Relaxed structures: P21/c SrNb2O6(010) on I-42d CuGaSe2(110)

1 cell of SrNb2O6(010) on 2 of CuGaSe2(110), with [100] along [1-10]; the film is strained by +2.9% and +0.3% in the plane and −1.4% along its normal. The learned potential PET-MAD placed the film on the substrate, for up to three pairs of terminations. DFT then relaxed up to 6 Å on each side of the interface, with the rest of the substrate held and the rest of the film rigid, and the same atoms of each slab alone.

The interface (24 Cu, 24 Ga, 28 Nb, 84 O, 48 Se and 14 Sr atoms), relaxed in r2SCAN+rVV10:
222
Lattice="4.6083 6.4309 0 -8.9742 6.4309 0 0 0 56" pbc="T T F"
Se -3.401 2.473 6.632
Se -5.584 8.904 6.632
Se -7.938 5.701 6.974
Se -1.146 5.7 6.974
Cu -1.494 3.41 7.578
Ga -5.898 6.819 7.553
Ga 0.893 6.819 7.553
Cu -3.676 9.841 7.578
Cu -6.474 9.459 8.774
Cu 0.317 9.459 8.774
Se 0.098 2.423 8.987
Se -4.485 5.522 8.982
Se 2.306 5.522 8.982
Ga -2.25 6.434 8.972
Ga 4.541 6.435 8.972
Se -2.085 8.853 8.987
Ga -1.067 3.226 10.942
Cu -5.586 6.423 10.927
Cu 1.205 6.423 10.927
Se -5.537 8.832 10.918
Se 1.254 8.832 10.918
Ga -3.25 9.657 10.942
Se -7.863 5.647 10.962
Se -1.071 5.647 10.962
Cu 0 0 12.921
Se 0.021 2.399 12.936
Ga -4.487 3.215 12.921
Ga 2.304 3.215 12.921
Se -4.448 5.639 12.906
Se 2.343 5.639 12.906
Cu -2.183 6.431 12.921
Se -2.161 8.83 12.936
Se -3.356 2.424 14.914
Cu -1.091 3.215 14.899
Se -1.07 5.615 14.883
Ga -5.579 6.431 14.899
Ga 1.213 6.431 14.899
Se -5.539 8.855 14.914
Cu -3.274 9.646 14.899
Se -3.253 12.045 14.883
Ga 0 0 16.877
Se 0.039 2.424 16.861
Cu -4.487 3.215 16.877
Cu 2.304 3.215 16.877
Se -4.466 5.615 16.892
Se 2.326 5.615 16.892
Ga -2.183 6.431 16.877
Se -2.144 8.855 16.861
Se -5.557 8.83 18.839
Se 1.234 8.83 18.839
Ga -1.091 3.215 18.855
Se -7.843 5.639 18.87
Se -1.052 5.639 18.87
Cu -5.579 6.431 18.855
Cu 1.213 6.431 18.855
Ga -3.274 9.646 18.855
Cu 0 0 20.832
Se 0.021 2.399 20.848
Ga -4.487 3.215 20.832
Ga 2.304 3.215 20.832
Se -4.448 5.639 20.817
Se 2.343 5.639 20.817
Cu -2.183 6.431 20.832
Se -2.161 8.83 20.848
Se -3.356 2.424 22.826
Cu -1.091 3.215 22.81
Se -1.07 5.615 22.795
Ga -5.579 6.431 22.81
Ga 1.213 6.431 22.81
Se -5.539 8.855 22.826
Cu -3.274 9.646 22.81
Se -3.253 12.045 22.795
Se 0.1 2.423 24.73
Se 2.417 5.541 24.738
Ga -2.232 6.471 24.73
Cu 0.03 9.691 24.733
Se -4.507 5.657 24.844
Ga -8.902 6.431 24.836
Se -2.226 8.891 24.817
Cu -6.576 9.549 24.92
Se -1.029 5.683 26.635
Cu 1.25 6.359 26.592
Se 1.26 8.773 26.565
Ga -1.098 3.254 26.66
Se -7.794 5.619 26.9
Ga -3.396 9.622 26.852
Se -5.612 8.683 26.978
Cu -5.393 6.178 27.124
Ga -4.709 3.679 27.934
Cu -2.374 6.713 28.253
Cu 4.331 6.491 28.55
Se -0.201 2.478 28.684
Ga 2.013 3.485 28.685
Se 2.077 5.795 28.677
Se -2.042 8.988 28.845
Se -4.169 5.583 29.186
O -6.504 9.481 30.494
O -4.309 12.505 30.551
O -6.341 6.71 31.078
O 0.044 4.955 31.19
O 2.08 7.797 31.179
Sr -2.171 3.818 31.436
Nb -5.358 8.158 31.603
Nb -2.974 11.49 31.624
O -3.952 9.887 31.655
O 0.032 2.214 31.824
Nb 3.594 7.073 31.866
Sr -0.307 7.353 31.939
Nb 1.322 3.947 31.953
O -5.96 4.345 32.411
O 2.607 5.231 32.401
O -3.946 7.2 32.425
O -6.274 8.804 33.038
O -3.692 12.36 33.06
O -3.771 2.848 33.201
O -1.788 5.629 33.203
O -1.831 8.409 33.724
O -1.416 1.164 33.796
O 0.541 3.916 33.777
Nb -5.366 3.886 34.218
Nb -3.031 7.102 34.184
O 0.537 6.713 34.287
Sr -4.878 10.55 34.338
O -4.348 5.37 34.614
Sr 1.011 1.467 34.675
Nb -0.772 4.96 34.729
Nb 1.588 8.197 34.651
O -1.86 3.554 35.196
O -4.212 8.161 35.238
O -2.344 10.773 35.203
O -1.96 6.341 35.677
O 0.082 9.209 35.65
O -6.454 9.57 35.999
O -4.438 12.39 36.006
O 0.26 4.952 36.458
O -6.381 6.787 36.473
O 2.113 7.568 36.502
Sr -3.416 4.669 37.047
Nb -5.235 8.121 37.008
O 0.166 2.082 37.062
Nb -2.869 11.393 37.069
Nb 1.475 3.875 37.448
Nb 3.715 7.034 37.387
Sr -0.346 7.325 37.404
O -3.931 9.915 37.393
O -5.872 4.423 37.949
O 2.625 5.204 37.985
O -4.017 7.041 37.993
O -8.294 6.033 38.452
O -6.281 8.853 38.455
O -3.807 2.818 38.758
O -1.793 5.639 38.753
O 0.466 3.827 39.211
O -1.864 8.423 39.221
O -1.383 1.212 39.257
O 0.558 6.697 39.815
Nb -3.011 7.092 39.759
Nb -0.772 10.249 39.82
Sr -4.833 10.542 39.802
O -4.319 5.295 40.146
Nb 1.619 8.174 40.139
Nb -0.752 4.903 40.201
Sr -7.901 7.887 40.161
O -1.898 3.573 40.739
O -2.375 10.784 40.706
O -4.227 8.168 40.75
O -1.965 6.354 41.206
O 0.047 9.173 41.201
O -6.454 9.57 41.507
O -4.438 12.39 41.513
O 0.26 4.952 41.965
O -6.381 6.787 41.98
O 2.113 7.568 42.009
Nb -5.235 8.121 42.515
O 0.166 2.082 42.569
Sr -3.416 4.669 42.555
Nb -2.869 11.393 42.576
Nb 3.715 7.034 42.894
Sr -0.346 7.325 42.912
O -3.931 9.915 42.901
Nb 1.475 3.875 42.955
O -5.872 4.423 43.457
O 2.625 5.204 43.493
O -4.017 7.041 43.501
O -8.294 6.033 43.959
O -6.281 8.853 43.962
O -3.827 2.761 44.282
O -1.768 5.665 44.282
O 0.446 3.834 44.722
O -1.394 1.224 44.757
O -1.91 8.455 44.756
Nb -3.041 7.078 45.269
Nb -0.801 10.235 45.318
Sr -4.734 10.496 45.328
O -4.318 5.285 45.604
O 0.55 6.691 45.56
Nb -0.752 4.879 45.744
Sr -7.748 7.807 45.671
Nb 1.669 8.206 45.696
O -1.982 3.584 46.192
O -4.317 8.06 46.24
O -2.33 10.882 46.215
O -2.035 6.348 46.749
O -0.004 9.211 46.745
O -6.568 9.766 46.821
O -4.546 12.52 46.833
O -0.016 4.835 47.626
O -6.34 6.777 47.621
O 2.089 7.771 47.628
Sr -3.62 4.779 47.962
Sr -0.243 7.217 48.123
O -3.921 9.869 48.129
Nb -5.051 8.107 48.177
Nb -2.737 11.346 48.188
O 0.104 2.132 48.26
Nb 1.567 3.805 48.338
Nb 3.797 6.91 48.308
O 2.326 5.432 48.915
O -5.881 4.268 48.97
O -3.886 7.044 48.999
O -6.317 9.018 49.364
O -3.872 12.409 49.383

The strained slab of P21/c SrNb2O6(010) alone (28 Nb, 84 O and 14 Sr atoms), relaxed in r2SCAN+rVV10:
126
Lattice="4.6083 6.4309 0 -8.9742 6.4309 0 0 0 32" pbc="T T F"
O -6.457 9.51 6.593
O -4.342 12.481 6.564
O -6.275 6.676 7.033
O 0.064 4.939 7.058
O 2.075 7.761 7.074
Nb -5.403 8.195 7.62
O -3.896 9.908 7.644
Nb -2.984 11.543 7.657
O 0.007 2.21 7.752
Sr -2.032 3.711 7.763
Nb 3.578 7.033 7.808
Nb 1.347 3.92 7.852
Sr -0.229 7.275 8.061
O 2.559 5.267 8.424
O -5.966 4.379 8.454
O -3.94 7.257 8.459
O -6.313 8.793 9.085
O -3.725 12.4 9.089
O -3.805 2.835 9.241
O -1.785 5.674 9.243
O -1.463 1.257 9.746
O 0.434 3.945 9.706
O -1.826 8.432 9.77
Nb -3.047 7.135 10.207
Nb -5.386 3.904 10.253
O 0.56 6.708 10.368
Sr -4.921 10.581 10.367
O -4.352 5.381 10.639
Sr 0.962 1.511 10.695
Nb 1.59 8.225 10.711
Nb -0.762 4.986 10.773
O -1.872 3.574 11.231
O -2.362 10.794 11.238
O -4.224 8.189 11.276
O -1.97 6.361 11.71
O 0.077 9.231 11.694
O -6.459 9.586 12.036
O -4.443 12.406 12.043
O 0.255 4.968 12.495
O -6.385 6.803 12.51
O 2.109 7.584 12.539
Nb -5.24 8.138 13.045
O 0.162 2.098 13.099
Sr -3.421 4.685 13.084
Nb -2.873 11.409 13.106
Nb 3.71 7.05 13.424
Sr -0.351 7.341 13.441
O -3.935 9.931 13.43
Nb 1.47 3.892 13.485
O -5.877 4.439 13.986
O 2.62 5.221 14.022
O -4.021 7.057 14.03
O -8.299 6.049 14.489
O -6.285 8.869 14.492
O -3.812 2.834 14.794
O -1.797 5.655 14.79
O 0.461 3.844 15.248
O -1.387 1.228 15.294
O -1.869 8.439 15.258
Nb -3.016 7.108 15.796
Sr -4.838 10.559 15.839
O 0.554 6.714 15.852
Nb -0.777 10.266 15.857
Nb -0.757 4.92 16.238
O -4.324 5.312 16.183
Sr -7.906 7.903 16.198
Nb 1.614 8.19 16.176
O -2.38 10.8 16.743
O -1.902 3.589 16.776
O -4.232 8.184 16.787
O -1.97 6.371 17.243
O 0.042 9.19 17.238
O -6.459 9.586 17.544
O -4.443 12.406 17.55
O 0.255 4.968 18.003
O -6.385 6.803 18.017
O 2.109 7.584 18.046
O 0.162 2.098 18.606
Sr -3.421 4.685 18.592
Nb -5.24 8.138 18.552
Nb -2.873 11.409 18.613
Nb 3.71 7.05 18.931
Sr -0.351 7.341 18.949
O -3.935 9.931 18.938
Nb 1.47 3.892 18.992
O -5.877 4.439 19.494
O 2.62 5.221 19.53
O -4.021 7.057 19.538
O -8.299 6.049 19.996
O -6.285 8.869 19.999
O -3.832 2.777 20.319
O -1.772 5.681 20.319
O -1.398 1.241 20.794
O 0.441 3.85 20.759
O -1.915 8.472 20.793
Nb -3.046 7.094 21.306
Nb -0.806 10.251 21.355
Sr -4.739 10.512 21.365
O -4.323 5.302 21.641
O 0.545 6.707 21.597
Sr -7.752 7.824 21.708
Nb 1.664 8.223 21.733
Nb -0.756 4.895 21.781
O -1.986 3.6 22.229
O -4.322 8.076 22.277
O -2.335 10.898 22.252
O -2.04 6.365 22.785
O -0.009 9.227 22.782
O 2.401 3.352 22.858
O -4.551 12.537 22.87
O -0.02 4.851 23.663
O -6.345 6.794 23.658
O 2.084 7.787 23.665
Sr -3.624 4.796 23.999
Sr -0.247 7.234 24.16
Nb -5.056 8.124 24.214
O -3.925 9.885 24.166
Nb -2.741 11.363 24.225
O 0.099 2.148 24.297
Nb 3.792 6.926 24.345
Nb 1.563 3.821 24.375
O -5.885 4.284 25.007
O 2.321 5.449 24.952
O -3.891 7.061 25.036
O -6.322 9.035 25.401
O -3.877 12.426 25.42
